Relaxed structures: Cmcm MgTi2O5(110) on Pbcn BiVO4(010)

1 cell of MgTi2O5(110) on 2 of BiVO4(010), with [1-10] along [001]; the film is strained by +1.1% and +0.6% in the plane and −0.7% along its normal. The learned potential PET-MAD placed the film on the substrate, for up to three pairs of terminations. DFT then relaxed up to 6 Å on each side of the interface, with the rest of the substrate held and the rest of the film rigid, and the same atoms of each slab alone.

The interface (16 Bi, 12 Mg, 124 O, 24 Ti and 16 V atoms), relaxed in r2SCAN+rVV10:
192
Lattice="0 5.2567 0 -10.0275 0 0 0 0 57.6" pbc="T T F"
O -6.762 0.197 7.089
O -1.748 0.197 7.089
O -8.287 2.43 7.096
O -3.273 2.43 7.096
V -7.521 1.311 8.045
V -2.508 1.311 8.045
Bi -10.027 3.939 8.064
Bi -5.013 3.939 8.064
O -8.797 0.415 8.963
O -3.784 0.415 8.963
O -6.24 2.207 8.957
O -1.226 2.207 8.957
O -8.829 3.08 9.809
O -3.815 3.08 9.809
O -6.212 4.799 9.806
O -1.198 4.799 9.806
V -7.521 3.944 10.646
V -2.508 3.944 10.646
Bi -5.014 1.316 10.756
Bi 0 1.316 10.756
O -6.806 2.84 11.679
O -1.792 2.84 11.679
O -8.235 5.048 11.68
O -3.222 5.048 11.68
O -5.751 0.214 13.035
O -0.737 0.214 13.035
O -9.29 2.415 13.035
O -4.276 2.415 13.035
Bi -7.521 3.942 13.93
Bi -2.507 3.942 13.93
V -5.014 1.314 14.083
V 0 1.314 14.083
O -8.749 0.438 14.938
O -3.735 0.438 14.938
O -6.293 2.19 14.938
O -1.279 2.19 14.938
O -8.749 3.066 15.748
O -3.735 3.066 15.748
O -6.293 4.819 15.748
O -1.279 4.819 15.748
V -5.014 3.942 16.604
V 0 3.942 16.604
Bi -7.521 1.314 16.756
Bi -2.507 1.314 16.756
O -5.751 2.842 17.651
O -0.737 2.842 17.651
O -9.29 5.043 17.651
O -4.276 5.043 17.651
O -6.783 0.214 18.998
O -1.769 0.214 18.998
O -8.258 2.415 18.998
O -3.244 2.415 18.998
Bi -5.014 3.942 19.893
Bi 0 3.942 19.893
V -7.521 1.314 20.045
V -2.507 1.314 20.045
O -8.799 0.438 20.901
O -3.786 0.438 20.901
O -6.242 2.19 20.901
O -1.228 2.19 20.901
O -8.799 3.066 21.71
O -3.786 3.066 21.71
O -6.242 4.819 21.71
O -1.228 4.819 21.71
V -7.521 3.942 22.566
V -2.507 3.942 22.566
Bi -5.014 1.314 22.719
Bi 0 1.314 22.719
O -6.783 2.842 23.613
O -1.769 2.842 23.613
O -8.258 5.043 23.613
O -3.244 5.043 23.613
O -0.756 0.215 24.895
O -5.763 0.181 25.01
O -9.224 2.403 24.987
O -4.347 2.39 24.964
Bi -2.513 3.979 25.794
Bi -7.42 3.995 25.912
V -9.995 1.279 25.96
V -5.013 1.298 26.045
O -3.64 0.458 26.769
O -8.724 0.479 26.876
O -6.32 2.186 26.875
O -1.138 2.215 26.855
O -1.278 4.786 27.46
O -3.749 2.977 27.703
O -6.026 4.875 27.732
O -8.566 3.29 28.02
V -0.083 4.078 28.537
Bi -2.339 1.345 28.636
V -4.903 3.914 28.642
Bi -7.535 1.508 28.768
O -9.914 0.2 29.494
O -0.849 2.975 29.481
O -5.83 2.876 29.574
O -3.88 4.854 29.673
O -2.357 1.341 31.069
O -8.213 1.437 31.105
Mg -0.364 0.342 31.457
O -5.489 0.482 31.531
Ti -3.607 5.105 31.701
O -8.969 4.234 31.851
O -1.776 4.244 31.925
Ti -7.181 5.139 31.982
O -4.006 3.406 32.284
Ti -2.23 2.603 32.529
Ti -8.547 2.622 32.562
O -6.771 3.446 32.562
O -0.355 1.839 32.829
Mg -5.37 2.094 32.876
O -3.565 0.945 33.254
O -7.327 0.955 33.403
O -8.583 2.838 34.547
O -2.263 2.796 34.508
Mg -0.395 1.752 34.909
O -5.399 1.918 34.916
Ti -3.568 1.161 35.188
Ti -7.251 1.159 35.293
O -1.765 0.357 35.448
O -9.06 0.385 35.506
O -4.03 4.775 35.793
O -6.792 4.789 35.871
Ti -8.626 3.983 36.078
Ti -2.228 3.978 36.069
Mg -5.423 3.426 36.311
O -0.4 3.218 36.391
O -3.515 2.337 36.729
O -7.287 2.358 36.72
O -8.541 4.17 38.02
O -2.286 4.186 38.012
Mg -0.381 3.095 38.431
O -5.4 3.3 38.352
Ti -7.224 2.525 38.644
Ti -3.558 2.517 38.644
O -9.04 1.716 38.906
O -1.767 1.747 38.949
O -6.79 0.907 39.297
O -4.036 0.872 39.255
Ti -8.606 0.096 39.558
Ti -2.242 0.098 39.56
Mg -5.423 4.78 39.771
O -0.4 4.572 39.851
O -7.287 3.712 40.18
O -3.515 3.691 40.189
O -8.541 0.267 41.48
O -2.286 0.283 41.472
O -5.4 4.654 41.812
Mg -0.381 4.449 41.891
Ti -7.224 3.879 42.104
Ti -3.558 3.871 42.104
O -9.04 3.07 42.366
O -1.767 3.101 42.409
O -4.036 2.226 42.715
O -6.79 2.261 42.757
Ti -8.606 1.45 43.018
Ti -2.242 1.452 43.02
Mg -5.423 0.877 43.231
O -0.4 0.67 43.311
O -3.515 5.045 43.649
O -7.287 5.066 43.64
O -8.541 1.621 44.94
O -2.286 1.637 44.932
O -5.4 0.751 45.272
Mg -0.381 0.547 45.351
Ti -7.224 5.233 45.564
Ti -3.558 5.225 45.563
O -9.033 4.423 45.784
O -1.765 4.431 45.795
O -6.775 3.594 46.183
O -4.025 3.596 46.186
Ti -8.574 2.793 46.409
Ti -2.223 2.789 46.416
O -0.395 2.011 46.742
Mg -5.4 2.204 46.722
O -7.307 1.163 47.12
O -3.487 1.167 47.121
O -8.624 3.067 48.324
O -2.182 3.07 48.331
O -5.401 2.13 48.75
Mg -0.389 1.865 48.792
Ti -7.257 1.391 49.139
Ti -3.546 1.395 49.14
O -9.017 0.568 49.313
O -1.787 0.574 49.329
Ti -8.606 4.069 49.822
Ti -2.201 4.072 49.827
O -4.019 5.057 49.841
O -6.788 5.059 49.853
Mg -5.406 3.632 50.084
O -0.387 3.567 50.279
O -7.363 2.704 50.493
O -3.444 2.707 50.499

The strained slab of Cmcm MgTi2O5(110) alone (12 Mg, 60 O and 24 Ti atoms), relaxed in r2SCAN+rVV10:
96
Lattice="0 5.2567 0 -10.0275 0 0 0 0 33.6" pbc="T T F"
O -8.462 1.261 7.132
O -2.366 1.261 7.13
O -5.416 0.4 7.358
Mg -0.4 0.326 7.541
O -9.039 4.16 7.766
O -1.79 4.16 7.767
Ti -7.221 5.143 7.808
Ti -3.606 5.142 7.806
O -6.813 3.392 8.326
O -4.016 3.391 8.321
Ti -8.575 2.568 8.48
Ti -2.256 2.567 8.479
Mg -5.414 2.09 8.847
O -0.4 1.832 8.874
O -7.204 0.895 9.301
O -3.625 0.893 9.297
O -8.532 2.802 10.503
O -2.3 2.797 10.5
Mg -0.404 1.749 10.902
O -5.411 1.942 10.892
Ti -7.254 1.17 11.225
Ti -3.58 1.162 11.225
O -9.055 0.36 11.422
O -1.778 0.353 11.413
O -6.796 4.8 11.839
O -4.039 4.787 11.829
Ti -8.606 3.971 12.039
Ti -2.227 3.968 12.035
Mg -5.426 3.424 12.286
O -0.404 3.216 12.366
O -3.518 2.335 12.704
O -7.29 2.356 12.695
O -8.545 4.168 13.995
O -2.289 4.184 13.987
O -5.404 3.298 14.327
Mg -0.384 3.093 14.406
Ti -7.227 2.523 14.619
Ti -3.562 2.515 14.618
O -9.043 1.714 14.881
O -1.77 1.745 14.924
O -4.039 0.87 15.23
O -6.793 0.905 15.272
Ti -8.609 0.094 15.533
Ti -2.245 0.096 15.534
Mg -5.426 4.778 15.745
O -0.404 4.57 15.826
O -7.29 3.71 16.155
O -3.518 3.689 16.164
O -2.289 0.281 17.447
O -8.545 0.265 17.455
O -5.404 4.652 17.787
Mg -0.384 4.447 17.866
Ti -7.227 3.877 18.079
Ti -3.562 3.869 18.078
O -9.043 3.068 18.341
O -1.77 3.099 18.384
O -4.039 2.224 18.69
O -6.793 2.259 18.732
Ti -8.609 1.449 18.993
Ti -2.245 1.45 18.994
Mg -5.426 0.876 19.205
O -0.404 0.668 19.285
O -3.518 5.043 19.624
O -7.29 5.064 19.615
O -8.545 1.619 20.915
O -2.289 1.635 20.907
O -5.404 0.749 21.247
Mg -0.384 0.545 21.326
Ti -7.227 5.231 21.539
Ti -3.562 5.223 21.538
O -9.036 4.421 21.759
O -1.769 4.429 21.769
O -6.778 3.592 22.158
O -4.029 3.594 22.161
Ti -8.577 2.791 22.384
Ti -2.227 2.787 22.391
O -0.398 2.009 22.717
Mg -5.403 2.202 22.697
O -7.311 1.161 23.094
O -3.49 1.165 23.096
O -8.627 3.065 24.299
O -2.186 3.068 24.306
O -5.404 2.128 24.725
Mg -0.392 1.863 24.767
Ti -7.26 1.389 25.114
Ti -3.549 1.393 25.115
O -9.02 0.566 25.288
O -1.79 0.572 25.304
Ti -8.609 4.067 25.796
Ti -2.205 4.07 25.802
O -6.792 5.058 25.827
O -4.022 5.055 25.815
Mg -5.409 3.631 26.059
O -0.39 3.566 26.254
O -7.366 2.702 26.467
O -3.447 2.705 26.473
